Relaxed structures from a DFT study of a Si dangling bond (backed by two Si and one O) near the interface of HfO2/SiO2 on Si(001)

They can include metastable forms and reference structures, such as a clean host or a free molecule. Learned potentials proposed many of the starting structures, and made any amorphous part.

A reaction's end (H4Hf33O130Si122, charge +1, net moment 1 μB), relaxed in r2SCAN:
289
Lattice="10.8885 0 0 0 10.8885 0 1.0762 -0.3654 37.9438" pbc="T T T"
O 2.921 2.587 0.195
O 8.324 8.126 0.193
Si 9.482 9.264 0.226
Si 4.028 3.802 0.279
Si 2.01 6.966 0.327
Si 4.129 9.304 0.331
Si 1.533 1.744 0.357
Si 7.572 1.802 0.522
Si 7.213 6.976 0.469
Si 9.226 3.6 0.571
Si 2.561 10.712 1.364
Si 0.26 8.112 1.495
Si 5.773 2.846 1.611
Si 8.523 0.023 1.685
Si 3.037 5.419 1.706
Si 5.655 8.195 1.739
Si 8.342 5.399 1.77
Si 0.118 2.777 1.857
H 3.598 0.782 2.131
Si 9.809 6.792 2.99
Si 1.493 9.47 3.024
Si 7.07 9.582 3.019
Si 1.58 4.155 3.076
Si 4.354 6.786 3.102
Si 9.8 1.297 3.182
Si 4.542 1.603 3.177
Si 6.987 4.138 3.172
Si 5.714 0.004 4.434
Si 8.385 2.712 4.444
Si 2.935 2.778 4.431
Si 0.238 5.494 4.443
Si 2.945 8.174 4.378
Si 8.429 8.172 4.358
Si 5.668 5.481 4.531
Si 0.262 10.844 4.495
Si 1.629 1.357 5.802
Si 7.037 1.382 5.819
Si 4.29 4.11 5.835
Si 9.761 4.097 5.784
Si 1.592 6.849 5.789
Si 7.082 6.847 5.802
Si 4.3 9.541 5.769
Si 9.751 9.5 5.803
Si 8.399 -0.001 7.142
Si 0.241 2.731 7.14
Si 5.688 8.196 7.144
Si 2.976 0.014 7.175
Si 5.664 2.737 7.159
Si 2.932 5.489 7.158
Si 8.413 5.456 7.166
Si 0.227 8.163 7.168
Si 4.337 1.382 8.537
Si 9.75 1.367 8.498
Si 1.586 4.118 8.504
Si 7.025 4.092 8.514
Si 4.321 6.821 8.511
Si 9.764 6.811 8.544
Si 1.589 9.528 8.512
Si 7.048 9.551 8.518
Si 11.083 -0.019 9.849
Si 5.715 0.029 9.883
Si 8.371 2.712 9.867
Si 2.978 2.788 9.851
Si 11.116 5.445 9.894
Si 5.672 5.452 9.879
Si 2.972 8.186 9.874
Si 8.389 8.179 9.89
Si 1.586 1.385 11.091
Si 9.704 4.09 11.211
Si 1.604 6.822 11.23
Si 7.012 6.821 11.241
Si 4.373 9.543 11.215
Si 7.048 1.363 11.302
Si 4.339 4.109 11.289
Si 9.725 9.539 11.283
Si 2.99 0.092 12.422
Si 11.079 2.659 12.447
Si 2.982 5.517 12.619
Si 8.36 5.464 12.595
Si 5.699 8.187 12.646
Si 11.129 8.174 12.594
Si 8.347 -0.037 12.711
Si 5.697 2.731 12.676
Si 1.545 4.044 13.724
Si 1.687 9.61 13.759
Si 9.802 1.327 13.941
Si 4.3 1.316 13.955
Si 7.03 4.124 14.048
Si 9.752 6.818 13.953
Si 4.269 6.925 14.059
Si 7.016 9.486 14.173
Si 2.637 2.521 15.083
Si 10.958 5.185 15.095
Si 0.571 0.183 15.179
Si 8.744 2.967 15.207
Si 3.291 8.775 15.241
Si 5.859 5.769 15.326
Si 5.109 10.401 15.265
Si 8.254 7.85 15.477
O 1.583 1.389 15.617
O 9.864 4.082 15.687
O 7.072 6.767 15.771
H 0.867 5.811 16.171
O 3.056 3.347 16.413
O 8.188 2.183 16.524
O 11.206 10.24 16.57
H 5.385 -0.058 16.665
O 5.103 5.423 16.724
O 2.495 8.646 16.698
O 8.921 8.112 16.957
Si 1.289 9.358 17.552
O 6.47 3.56 17.863
Si 7.851 2.726 18.017
Si 2.586 3.392 17.966
O 10.028 5.918 17.976
O 1.061 3.983 18.079
Si 5.309 4.655 18.126
Si 9.789 7.506 18.203
O 11.23 8.243 18.236
O 9.215 3.483 18.505
O 2.68 1.903 18.561
O 3.823 4.221 18.642
Si 10.495 4.505 18.649
O 1.971 10.266 18.699
O 7.424 1.521 18.976
O 5.951 5.577 19.29
Si 2.069 0.771 19.526
O 8.998 7.74 19.626
O 0.566 1.292 19.882
O 6.66 10.08 19.976
O 10.717 4.767 20.216
Si 7.526 0.553 20.255
O 9.126 0.272 20.416
Si 6.379 5.196 20.809
O 2.935 0.595 20.872
Si 10.385 1.045 21.043
O 7.823 4.539 21.08
Si 9.189 8 21.222
Hf 5.989 8.813 21.31
O 5.274 4.163 21.432
O 6.372 6.671 21.506
O 10.359 8.966 21.572
O 7.08 1.212 21.651
O 3.244 5.766 21.656
Hf 9.71 4.476 21.826
O 10.022 2.429 21.887
O 4.137 8.241 21.877
O 7.849 8.581 22.048
O 9.315 6.592 22.078
O 1.538 7.705 22.142
O 2.84 3.152 22.163
Si 3.878 4.374 22.187
O 11.035 0.291 22.325
Si 3.002 7.193 22.362
O 5.381 10.289 22.573
Hf 3.14 1.045 22.787
O 11.282 4.825 23.14
Hf 0.682 9.243 23.113
Hf 7.571 6.647 23.326
O 2.573 9.966 23.282
Hf 6.569 0.857 23.536
O 4.894 1.97 23.581
O 1.578 1.823 23.729
O 3.829 4.609 23.845
O 6.459 5.018 23.814
Hf 10.423 1.55 23.943
O 8.849 4.873 23.943
O 8.397 1.995 24.002
O 3.333 7.215 24.039
O 5.868 7.625 24.032
Hf 4.425 9.201 24.118
Hf 1.835 3.837 24.166
Hf 10.417 6.042 24.725
O 11.449 7.837 24.65
O 10.62 10.612 24.722
O 8.717 7.462 24.781
O 6.205 10.154 24.889
Hf 7.493 3.616 25.005
Hf 5.027 5.934 24.975
O 3.703 0.348 25.051
O 10.984 3.082 25.248
O 6.57 1.678 25.546
O 1.365 5.488 25.462
Hf 4.53 2.211 25.715
O 2.703 3.019 25.893
O 5.576 4.022 25.926
Hf 2.141 7.326 25.997
O 3.701 8.781 26.021
O 6.683 6.282 26.318
O 3.745 6.031 26.5
O 8.588 9.776 26.515
O 9.771 5.999 26.599
Hf 6.806 -0.239 26.751
O 1.439 0.783 26.842
Hf 8.281 7.594 26.773
Hf 10.506 10.429 26.773
O 7.98 3.763 26.903
O 1.264 9.127 26.858
Hf 3.006 10.483 26.89
O 9.908 1.461 27.027
Hf 0.92 2.723 27.14
O 4.673 0.9 27.349
O 6.481 8.821 27.554
Hf 6.49 4.922 27.881
O 9.957 7.948 28.011
O 1.923 6.906 28.06
O 7.249 1.135 28.19
O 10.373 3.917 28.196
O 2.221 3.793 28.311
Hf 8.858 2.502 28.367
O 4.884 3.67 28.445
Hf 3.359 5.476 28.475
O 8.005 6.175 28.541
Hf 9.937 5.86 28.733
O 5.202 6.393 28.842
O 2.757 9.718 28.853
O 10.601 10.338 28.863
Hf 11.706 8.518 28.959
Hf 5.577 1.883 29.19
O 0.906 1.869 29.343
O 7.274 3.47 29.398
Hf 5.747 8.33 29.379
O 5.384 10.481 29.652
O 3.711 1.507 29.898
O 11.047 6.945 30.107
Hf 2.338 2.97 30.184
O 9.257 1.886 30.269
O 2.887 5.117 30.369
O 7.36 8.208 30.365
Hf 3.581 10.36 30.506
Hf 10.877 0.494 30.567
O 9.509 4.672 30.723
O 4.385 8.471 30.892
O 0.912 9.367 30.872
O 5.832 2.502 31.236
Hf 7.905 3.245 31.38
O 1.926 0.859 31.598
O 1.03 3.694 31.637
Si 10.552 4.513 31.934
Si 7.688 8.411 31.931
O 3.479 3.384 32.066
O 7.056 4.927 32.082
Hf 11.14 7.872 32.108
O 9.149 7.853 32.205
O 9.864 0.09 32.267
O 2.37 7.218 32.252
O 7.437 9.958 32.311
Hf 2.486 5.189 32.427
Si 4.808 2.602 32.503
O 7.793 1.714 32.633
O 11.21 5.82 32.607
O 3.191 9.84 32.706
O 6.48 7.595 32.753
Si 8.393 0.25 32.907
O 4.236 1.127 32.902
O 4.702 5.946 32.938
Hf 4.031 7.954 32.944
Si 2.725 0.478 32.981
O 9.729 3.606 33.044
Si 6.35 5.944 33.083
O 5.416 3.316 33.846
O 11.19 8.713 33.917
O 1.896 0.791 34.302
O 2.399 5.178 34.399
O 8.257 0.069 34.539
O 7.152 5.848 34.51
Si 9.946 3.457 34.694
O 3.389 7.597 34.82
O 11.473 2.909 35.039
O 9.236 7.479 35.247
O 3.46 2.542 35.346
O 8.763 2.528 35.254
O 9.61 4.925 35.271
Si 10.744 8.133 35.338
Si 1.917 1.988 35.395
Si 5.09 2.784 35.359
Si 2.409 6.429 35.412
Si 7.797 1.248 35.535
O 6.18 1.564 35.521
Si 8.459 6.072 35.453
O 11.799 6.971 35.737
O 5.402 3.771 36.633
O 10.81 9.225 36.584
O 1.791 1.329 36.88
O 2.821 5.821 36.879
O 8.149 0.796 37.047
O 7.852 6 36.969
H 10.815 3.677 37.203
O 4.177 7.745 37.834

A reaction's end (H4Hf33O130Si122, charge +1, net moment 1 μB), relaxed in HSE06:
289
Lattice="10.8885 0 0 0 10.8885 0 1.0762 -0.3654 37.9438" pbc="T T T"
O 2.859 2.727 0.188
O 8.326 8.114 0.242
Si 4.038 3.847 0.28
Si 9.47 9.264 0.252
Si 1.598 1.726 0.416
Si 2.014 7.049 0.355
Si 4.114 9.393 0.417
Si 7.207 6.97 0.49
Si 7.516 1.796 0.562
Si 9.185 3.573 0.611
Si 0.252 8.144 1.544
Si 2.835 0.052 1.623
Si 8.489 0.017 1.713
Si 5.681 2.778 1.661
Si 3.032 5.461 1.717
Si 5.639 8.194 1.745
Si 8.314 5.381 1.802
Si 0.104 2.759 1.858
Si 4.277 1.378 2.973
Si 9.792 6.792 2.987
Si 1.534 9.529 2.993
Si 7.042 9.571 3.038
Si 1.567 4.156 3.059
Si 4.345 6.802 3.119
Si 9.786 1.29 3.189
Si 6.929 4.103 3.156
Si 5.637 0.026 4.382
Si 2.933 2.738 4.377
Si 8.353 2.706 4.44
Si 0.217 5.486 4.438
Si 2.917 8.189 4.386
Si 8.41 8.163 4.367
Si 5.645 5.465 4.534
Si 0.26 10.832 4.493
Si 1.609 1.371 5.779
Si 6.985 1.361 5.775
Si 4.254 4.08 5.796
Si 9.738 4.09 5.766
Si 1.572 6.842 5.772
Si 7.061 6.834 5.794
Si 4.291 9.543 5.753
Si 9.739 9.494 5.788
Si 8.366 -0.005 7.111
Si 0.217 2.726 7.129
Si 5.64 2.728 7.136
Si 2.913 5.47 7.133
Si 5.666 8.19 7.134
Si 2.955 0.017 7.155
Si 8.395 5.447 7.159
Si 0.209 8.156 7.16
Si 4.316 1.378 8.515
Si 9.718 1.36 8.466
Si 1.563 4.113 8.483
Si 7.002 4.081 8.488
Si 4.298 6.809 8.482
Si 9.746 6.806 8.527
Si 1.574 9.527 8.488
Si 7.03 9.544 8.495
Si 11.058 -0.024 9.823
Si 8.349 2.705 9.85
Si 2.956 2.784 9.833
Si 5.696 0.023 9.865
Si 5.65 5.444 9.856
Si 11.1 5.441 9.88
Si 2.954 8.181 9.852
Si 8.369 8.174 9.873
Si 1.564 1.376 11.061
Si 9.685 4.085 11.185
Si 1.588 6.821 11.205
Si 6.989 6.815 11.212
Si 4.358 9.532 11.189
Si 7.027 1.357 11.279
Si 4.319 4.104 11.263
Si 9.707 9.535 11.255
Si 2.97 0.086 12.398
Si 11.062 2.651 12.427
Si 2.968 5.518 12.597
Si 8.34 5.46 12.572
Si 5.684 8.18 12.629
Si 11.11 8.171 12.57
Si 8.33 -0.044 12.688
Si 5.677 2.728 12.652
Si 1.53 4.044 13.691
Si 1.672 9.601 13.73
Si 4.28 1.312 13.923
Si 9.785 1.319 13.912
Si 9.732 6.815 13.919
Si 7.012 4.121 14.016
Si 4.254 6.921 14.039
Si 7.005 9.477 14.145
Si 2.62 2.523 15.058
Si 10.937 5.179 15.059
Si 0.56 0.18 15.153
Si 8.724 2.96 15.182
Si 3.281 8.777 15.215
Si 5.099 10.401 15.228
Si 5.851 5.766 15.312
Si 8.247 7.845 15.462
O 1.563 1.393 15.568
O 9.84 4.079 15.634
O 7.063 6.766 15.736
H 0.835 5.799 16.145
O 3.032 3.34 16.392
O 8.174 2.186 16.503
O 11.211 10.247 16.546
H 5.382 -0.058 16.626
O 5.114 5.415 16.713
O 2.496 8.662 16.673
O 8.915 8.099 16.939
Si 1.292 9.369 17.532
Si 2.575 3.394 17.948
O 6.469 3.553 17.854
Si 7.854 2.726 18
O 10.038 5.928 17.972
O 1.06 3.999 18.066
Si 5.312 4.647 18.117
Si 9.793 7.514 18.192
O 11.23 8.253 18.203
O 2.655 1.908 18.545
O 9.214 3.495 18.464
O 3.822 4.212 18.611
Si 10.492 4.511 18.642
O 1.97 10.275 18.679
O 7.443 1.522 18.964
O 5.947 5.562 19.286
Si 2.061 0.775 19.518
O 9.019 7.759 19.616
O 11.446 1.276 19.882
O 6.657 10.09 19.967
Si 7.524 0.558 20.249
O 10.701 4.75 20.208
O 9.12 0.276 20.425
Si 6.376 5.198 20.81
O 2.931 0.611 20.857
Si 10.381 1.044 21.049
O 7.814 4.542 21.085
Si 9.193 8.001 21.218
Hf 5.989 8.816 21.3
O 5.267 4.178 21.436
O 6.369 6.675 21.495
O 7.07 1.218 21.639
O 10.357 8.958 21.597
O 3.241 5.78 21.669
Hf 9.704 4.478 21.83
O 10.026 2.429 21.887
O 4.145 8.247 21.871
O 7.848 8.574 22.03
O 9.307 6.588 22.06
O 1.552 7.724 22.147
O 2.844 3.169 22.173
Si 3.878 4.391 22.198
O 11.028 0.292 22.33
Si 3.011 7.21 22.369
O 5.404 10.279 22.577
Hf 3.132 1.057 22.777
O 11.27 4.822 23.146
Hf 0.692 9.253 23.124
Hf 7.571 6.655 23.324
O 2.587 9.98 23.276
Hf 6.573 0.865 23.529
O 4.885 1.957 23.575
O 1.576 1.837 23.716
O 6.463 5.031 23.825
Hf 10.429 1.561 23.948
O 3.832 4.623 23.851
O 8.848 4.883 23.939
O 8.399 2.005 24.001
O 3.343 7.234 24.041
O 5.873 7.629 24.039
Hf 4.435 9.215 24.127
Hf 1.836 3.848 24.176
Hf 10.418 6.051 24.728
O 11.455 7.846 24.656
O 10.634 10.631 24.732
O 8.721 7.456 24.78
O 6.212 10.172 24.894
Hf 7.492 3.627 25.015
Hf 5.035 5.939 24.99
O 3.705 0.35 25.064
O 10.997 3.082 25.256
O 6.568 1.695 25.528
O 1.368 5.502 25.453
Hf 4.53 2.209 25.708
O 2.705 3.024 25.89
O 5.577 4.027 25.931
Hf 2.148 7.334 26.008
O 3.701 8.792 26.024
O 6.691 6.286 26.329
O 3.747 6.044 26.508
O 8.604 9.782 26.518
O 9.779 6.011 26.604
Hf 6.823 -0.231 26.754
Hf 8.295 7.596 26.78
Hf 10.523 10.445 26.785
O 1.451 0.79 26.859
O 7.977 3.769 26.912
O 1.274 9.137 26.87
Hf 3.014 10.488 26.909
O 9.924 1.472 27.043
Hf 0.929 2.727 27.156
O 4.683 0.916 27.348
O 6.504 8.837 27.563
Hf 6.503 4.934 27.896
O 9.969 7.945 28.019
O 1.93 6.912 28.064
O 7.253 1.152 28.183
O 10.378 3.927 28.204
O 2.234 3.798 28.321
Hf 8.865 2.512 28.378
O 4.901 3.693 28.469
Hf 3.37 5.483 28.489
O 8.019 6.186 28.546
Hf 9.951 5.873 28.74
O 5.209 6.412 28.846
O 2.767 9.726 28.87
O 10.616 10.34 28.867
Hf 0.827 8.524 28.97
Hf 5.587 1.893 29.198
O 0.916 1.881 29.365
O 7.289 3.477 29.411
Hf 5.767 8.348 29.39
O 5.394 10.493 29.646
O 3.725 1.518 29.906
O 11.056 6.952 30.114
Hf 2.352 2.983 30.201
O 9.257 1.879 30.269
O 2.888 5.12 30.377
O 7.374 8.23 30.381
Hf 3.599 10.376 30.52
Hf 10.886 0.497 30.578
O 9.538 4.649 30.771
O 4.413 8.495 30.902
O 0.907 9.37 30.88
O 5.855 2.494 31.248
Hf 7.923 3.247 31.394
O 1.939 0.857 31.611
O 1.067 3.697 31.67
Si 7.714 8.422 31.944
Si 10.586 4.502 31.977
O 3.515 3.402 32.061
O 7.075 4.926 32.101
Hf 11.16 7.871 32.126
O 9.173 7.863 32.205
O 9.881 0.104 32.28
O 2.402 7.224 32.262
O 7.464 9.965 32.331
Si 4.827 2.604 32.511
Hf 2.519 5.199 32.451
O 7.824 1.723 32.649
O 11.244 5.823 32.617
O 3.213 9.85 32.704
O 6.514 7.599 32.765
Si 8.416 0.259 32.927
O 4.243 1.134 32.898
Si 2.738 0.481 32.995
O 4.737 5.964 32.956
Hf 4.063 7.966 32.953
O 9.794 3.598 33.103
Si 6.384 5.951 33.1
O 5.427 3.31 33.856
O 11.194 8.709 33.935
O 1.922 0.786 34.321
O 2.44 5.218 34.42
O 7.191 5.85 34.519
O 8.274 0.074 34.554
Si 9.997 3.441 34.751
O 3.426 7.635 34.823
O 11.517 2.886 35.118
O 8.81 2.508 35.288
O 9.634 4.907 35.318
O 9.269 7.459 35.27
O 3.491 2.523 35.365
Si 5.114 2.785 35.374
Si 2.455 6.471 35.429
Si 10.764 8.133 35.361
O 6.211 1.575 35.531
Si 1.959 1.949 35.453
Si 8.487 6.059 35.479
Si 7.822 1.247 35.559
O 11.842 6.998 35.755
O 5.435 3.785 36.632
O 10.801 9.215 36.613
O 1.872 1.252 36.92
O 2.885 5.901 36.901
O 7.862 6.002 36.984
O 8.148 0.787 37.071
H 10.754 3.641 37.235
H 5.836 9.6 37.152
O 4.103 7.897 37.91

A reaction's end (H4Hf33O130Si122, charge +1, net moment 1 μB), relaxed in HSE06:
289
Lattice="10.8885 0 0 0 10.8885 0 1.0762 -0.3654 37.9438" pbc="T T T"
O 3.048 8.255 0.004
O 2.908 2.594 0.208
O 8.361 8.078 0.229
Si 1.462 1.916 0.332
Si 4.046 3.798 0.301
Si 9.487 9.244 0.26
Si 2.023 7.025 0.364
Si 7.249 6.93 0.494
Si 4.198 9.302 0.485
Si 7.533 1.773 0.554
Si 9.192 3.556 0.617
H 1.958 0.425 0.746
Si 0.266 8.117 1.541
Si 8.495 -0.012 1.701
Si 5.718 2.769 1.656
Si 3.035 5.423 1.708
Si 8.339 5.358 1.811
Si 5.708 8.112 1.793
Si 0.08 2.774 1.931
Si 3.058 10.737 1.899
Si 9.809 6.775 3.01
Si 4.35 1.427 3.054
Si 1.588 4.152 3.101
Si 4.356 6.741 3.141
Si 1.513 9.437 3.082
Si 7.065 9.554 3.063
Si 9.787 1.233 3.207
Si 6.957 4.082 3.175
Si 5.667 -0.009 4.421
Si 2.936 2.733 4.42
Si 8.373 2.674 4.45
Si 2.948 8.124 4.429
Si 8.428 8.143 4.384
Si 0.227 5.472 4.462
Si 0.265 10.808 4.532
Si 5.667 5.428 4.556
Si 1.623 1.344 5.813
Si 7.012 1.34 5.809
Si 4.274 4.059 5.837
Si 9.752 4.062 5.787
Si 1.585 6.804 5.819
Si 7.077 6.811 5.814
Si 4.306 9.511 5.785
Si 9.748 9.464 5.826
Si 8.383 -0.031 7.138
Si 0.23 2.704 7.148
Si 2.971 -0.011 7.175
Si 5.658 2.701 7.159
Si 2.931 5.442 7.167
Si 8.41 5.423 7.171
Si 0.225 8.13 7.186
Si 5.686 8.162 7.154
Si 9.736 1.338 8.493
Si 4.332 1.351 8.539
Si 1.578 4.085 8.511
Si 7.018 4.06 8.51
Si 4.314 6.788 8.51
Si 9.76 6.778 8.55
Si 1.588 9.504 8.514
Si 7.045 9.521 8.521
Si 11.075 -0.045 9.84
Si 2.973 2.757 9.849
Si 5.711 -0.001 9.88
Si 8.364 2.685 9.862
Si 5.667 5.422 9.871
Si 11.114 5.417 9.896
Si 2.97 8.159 9.869
Si 8.386 8.15 9.887
Si 1.579 1.355 11.082
Si 9.698 4.062 11.203
Si 1.601 6.799 11.222
Si 7.004 6.794 11.229
Si 4.37 9.515 11.208
Si 7.042 1.337 11.294
Si 4.334 4.082 11.28
Si 9.723 9.513 11.273
Si 2.986 0.066 12.409
Si 11.074 2.631 12.433
Si 8.354 5.441 12.578
Si 2.983 5.497 12.605
Si 5.696 8.161 12.634
Si 11.126 8.151 12.58
Si 8.344 -0.062 12.697
Si 5.692 2.708 12.662
Si 1.543 4.023 13.699
Si 1.685 9.586 13.745
Si 4.295 1.293 13.937
Si 9.797 1.303 13.925
Si 9.745 6.798 13.93
Si 7.025 4.105 14.026
Si 4.268 6.904 14.047
Si 7.016 9.459 14.152
Si 2.634 2.504 15.06
Si 10.95 5.161 15.061
Si 0.573 0.166 15.156
Si 8.737 2.948 15.181
Si 3.294 8.758 15.22
Si 5.112 10.379 15.236
Si 5.864 5.752 15.309
Si 8.255 7.831 15.46
O 1.578 1.375 15.582
O 9.855 4.063 15.647
O 7.076 6.749 15.748
H 0.851 5.782 16.145
O 3.042 3.33 16.392
O 8.182 2.178 16.505
H 5.395 -0.084 16.634
O 11.219 10.234 16.552
O 5.117 5.404 16.709
O 2.509 8.647 16.683
O 8.924 8.095 16.938
Si 1.302 9.356 17.533
Si 2.583 3.386 17.944
O 6.476 3.55 17.862
Si 7.86 2.722 17.997
O 10.043 5.921 17.97
O 1.067 3.989 18.069
Si 5.314 4.642 18.112
Si 9.8 7.507 18.186
O 11.24 8.242 18.21
O 2.663 1.9 18.544
O 9.22 3.488 18.473
O 3.827 4.205 18.614
Si 10.499 4.504 18.634
O 1.976 10.263 18.686
O 7.448 1.518 18.962
O 5.944 5.563 19.282
Si 2.063 0.768 19.511
O 9.024 7.753 19.613
O 11.448 1.274 19.873
O 6.659 10.09 19.964
Si 7.526 0.558 20.244
O 10.706 4.75 20.203
O 9.121 0.273 20.427
Si 6.37 5.199 20.803
O 2.928 0.612 20.856
Si 10.384 1.045 21.04
O 7.81 4.549 21.089
Si 9.194 8.001 21.211
Hf 5.987 8.815 21.289
O 5.263 4.178 21.434
O 6.359 6.676 21.492
O 7.071 1.219 21.634
O 10.35 8.965 21.599
O 3.239 5.785 21.665
Hf 9.703 4.481 21.817
O 10.026 2.43 21.881
O 4.142 8.254 21.878
O 7.844 8.569 22.021
O 9.311 6.591 22.061
O 1.547 7.729 22.144
O 2.835 3.175 22.168
Si 3.873 4.394 22.192
O 11.036 0.299 22.323
Si 3.006 7.214 22.366
O 5.408 10.279 22.57
Hf 3.124 1.064 22.769
O 11.264 4.829 23.141
Hf 0.689 9.26 23.117
Hf 7.566 6.655 23.311
O 2.585 9.986 23.275
Hf 6.568 0.87 23.52
O 4.881 1.961 23.565
O 1.572 1.846 23.716
O 3.828 4.624 23.846
O 6.457 5.033 23.822
Hf 10.424 1.57 23.933
O 8.842 4.889 23.937
O 8.394 2.012 23.995
O 3.337 7.235 24.039
O 5.869 7.631 24.034
Hf 4.433 9.216 24.114
Hf 1.829 3.856 24.168
Hf 10.412 6.06 24.716
O 11.449 7.856 24.651
O 10.626 10.641 24.724
O 8.712 7.465 24.769
O 6.203 10.179 24.891
Hf 7.489 3.634 25.006
Hf 5.028 5.945 24.982
O 3.697 0.363 25.06
O 10.989 3.09 25.249
O 1.36 5.511 25.448
O 6.562 1.703 25.522
Hf 4.524 2.221 25.695
O 2.699 3.035 25.887
O 5.573 4.037 25.931
Hf 2.141 7.344 25.999
O 3.693 8.801 26.015
O 6.68 6.301 26.323
O 3.74 6.053 26.504
O 8.597 9.794 26.51
O 9.771 6.025 26.593
Hf 6.816 -0.216 26.746
Hf 8.288 7.607 26.766
Hf 10.515 10.457 26.773
O 1.442 0.801 26.852
O 7.971 3.782 26.905
O 1.266 9.149 26.863
Hf 3.007 10.501 26.893
O 9.916 1.484 27.04
Hf 0.922 2.74 27.144
O 4.674 0.935 27.343
O 6.496 8.851 27.556
Hf 6.495 4.948 27.884
O 9.963 7.959 28.01
O 1.92 6.923 28.059
O 7.246 1.167 28.178
O 10.374 3.941 28.192
O 2.226 3.812 28.317
Hf 8.858 2.529 28.368
O 4.891 3.711 28.466
Hf 3.363 5.496 28.48
O 8.012 6.2 28.534
Hf 9.944 5.888 28.728
O 5.2 6.426 28.841
O 2.76 9.737 28.859
O 10.606 10.354 28.861
Hf 11.707 8.539 28.96
Hf 5.579 1.913 29.185
O 0.909 1.894 29.356
O 7.278 3.491 29.404
Hf 5.76 8.359 29.378
O 5.386 10.504 29.637
O 3.721 1.535 29.904
O 11.047 6.971 30.11
Hf 2.343 2.995 30.193
O 9.252 1.902 30.265
O 2.883 5.132 30.374
O 7.368 8.239 30.372
Hf 3.592 10.388 30.502
Hf 10.876 0.514 30.564
O 9.523 4.684 30.733
O 4.405 8.508 30.895
O 0.901 9.388 30.873
O 5.841 2.524 31.244
Hf 7.913 3.267 31.385
O 1.935 0.876 31.596
O 1.044 3.716 31.654
Si 10.566 4.533 31.942
Si 7.704 8.44 31.933
O 3.492 3.415 32.071
O 7.073 4.948 32.104
Hf 11.149 7.895 32.118
O 9.162 7.884 32.205
O 9.874 0.12 32.27
O 2.388 7.243 32.257
O 7.453 9.984 32.314
Hf 2.498 5.218 32.437
Si 4.816 2.627 32.505
O 7.809 1.738 32.637
O 11.228 5.84 32.605
O 3.207 9.87 32.699
O 6.502 7.622 32.758
Si 8.405 0.275 32.91
O 4.239 1.156 32.903
O 4.727 5.983 32.946
Hf 4.053 7.983 32.939
Si 2.735 0.501 32.975
O 9.741 3.634 33.053
Si 6.372 5.975 33.094
O 5.421 3.332 33.853
O 11.188 8.718 33.937
O 1.905 0.823 34.294
O 2.439 5.234 34.411
O 8.267 0.087 34.539
O 7.165 5.885 34.524
Si 9.955 3.478 34.697
O 3.42 7.657 34.819
O 11.494 2.956 35.022
O 8.797 2.527 35.262
O 3.475 2.557 35.349
O 9.608 4.933 35.286
O 9.258 7.483 35.279
Si 1.926 2.033 35.365
Si 5.107 2.795 35.363
Si 2.454 6.487 35.42
Si 10.761 8.142 35.363
Si 7.816 1.259 35.541
O 6.202 1.583 35.517
Si 8.468 6.086 35.475
O 11.837 6.999 35.752
O 10.817 9.218 36.622
O 5.406 3.76 36.652
O 1.766 1.405 36.864
O 2.897 5.914 36.889
O 7.862 5.997 36.986
O 8.154 0.802 37.051
H 10.792 3.61 37.246
